Relaxed point defects in Ta3AlC2 (P63/mmc)

Each is one defect in a periodic cell, named by the atoms that it adds and removes. Nearby atoms may have rearranged, and its site needn't be the most stable one. Unless it was free, the lattice is the bulk crystal's, which may come from another functional.

One interstitial He atom (Al18C36HeTa54), relaxed in LDA with the lattice free:
109
Lattice="9.1855 -0.0001 0 4.5928 -7.9549 0 0.0003 -0.0002 -18.9736" pbc="T T T"
Ta 9.185 -5.305 -18.961
Ta 1.534 -2.648 -18.961
Ta 7.651 -2.648 -18.961
C 6.124 -7.069 -17.675
C 9.185 -7.071 -17.671
C 12.246 -7.069 -17.675
C 4.593 -4.416 -17.675
C 7.652 -4.419 -17.67
C 10.719 -4.419 -17.67
C 3.064 -1.764 -17.671
C 6.122 -1.764 -17.671
C 9.185 -1.762 -17.67
Ta 4.593 -6.185 -16.432
Ta 7.654 -6.186 -16.428
Ta 10.717 -6.186 -16.429
Ta 3.063 -3.534 -16.428
Ta 6.122 -3.534 -16.428
Ta 9.185 -3.533 -16.428
Ta 1.531 -0.881 -16.428
Ta 4.593 -0.882 -16.431
Ta 7.654 -0.881 -16.428
Al 7.656 -7.954 -14.238
Al 10.715 -7.954 -14.238
Al 4.593 -7.949 -14.238
Al 3.065 -5.303 -14.238
Al 6.121 -5.303 -14.238
Al 9.186 -5.3 -14.238
Al 1.53 -2.65 -14.238
Al 4.593 -2.647 -14.238
Al 7.655 -2.65 -14.238
Ta 4.593 -6.185 -12.044
Ta 7.654 -6.186 -12.047
Ta 10.718 -6.186 -12.047
Ta 3.063 -3.534 -12.047
Ta 6.123 -3.534 -12.047
Ta 9.186 -3.533 -12.048
Ta 1.531 -0.881 -12.047
Ta 4.593 -0.882 -12.045
Ta 7.654 -0.881 -12.047
C 6.125 -7.069 -10.801
C 9.186 -7.071 -10.805
C 12.247 -7.069 -10.801
C 4.593 -4.416 -10.801
C 7.652 -4.419 -10.806
C 10.72 -4.419 -10.806
C 3.064 -1.765 -10.805
C 6.122 -1.765 -10.805
C 9.186 -1.762 -10.806
Ta 7.654 -7.952 -9.502
Ta 10.718 -7.952 -9.502
Ta 4.593 -7.95 -9.5
Ta 3.065 -5.303 -9.5
Ta 6.121 -5.303 -9.5
Ta 9.186 -5.305 -9.515
Ta 4.593 -2.651 -9.502
Ta 1.534 -2.648 -9.515
Ta 7.652 -2.648 -9.515
C 4.593 -6.185 -8.191
C 7.658 -6.186 -8.209
C 10.713 -6.186 -8.209
C 3.061 -3.53 -8.209
C 6.125 -3.53 -8.209
C 9.186 -3.534 -8.228
C 1.534 -0.884 -8.209
C 4.593 -0.882 -8.195
C 7.652 -0.884 -8.209
Ta 6.133 -7.074 -6.965
Ta 9.186 -7.065 -6.952
Ta 12.239 -7.074 -6.965
Ta 4.593 -4.407 -6.965
Ta 7.669 -4.41 -6.982
Ta 10.703 -4.41 -6.982
Ta 3.058 -1.768 -6.952
Ta 6.128 -1.768 -6.952
Ta 9.186 -1.782 -6.982
Al 7.64 -7.944 -4.751
Al 10.73 -7.945 -4.751
He 4.596 -6.187 -4.75
Al 9.186 -5.29 -4.751
Al 6.312 -5.191 -4.751
Al 12.06 -5.193 -4.751
Al 4.593 -2.665 -4.751
Al 7.665 -2.655 -4.751
Al 10.707 -2.655 -4.751
Al 9.184 -0.216 -4.751
Ta 6.127 -1.768 -2.55
Ta 6.133 -7.074 -2.537
Ta 9.185 -7.064 -2.55
Ta 12.238 -7.074 -2.537
Ta 4.593 -4.407 -2.537
Ta 7.668 -4.409 -2.52
Ta 10.703 -4.409 -2.521
Ta 3.058 -1.768 -2.55
Ta 9.185 -1.781 -2.52
C 4.592 -6.185 -1.311
C 7.658 -6.186 -1.293
C 10.713 -6.186 -1.293
C 3.061 -3.53 -1.293
C 6.124 -3.529 -1.293
C 9.185 -3.533 -1.274
C 1.533 -0.884 -1.293
C 4.592 -0.882 -1.307
C 7.652 -0.884 -1.293
Ta 7.653 -7.952 0
Ta 10.717 -7.952 0
Ta 4.592 -7.95 -0.002
Ta 3.064 -5.302 -0.002
Ta 6.121 -5.302 -0.002
Ta 4.592 -2.65 0
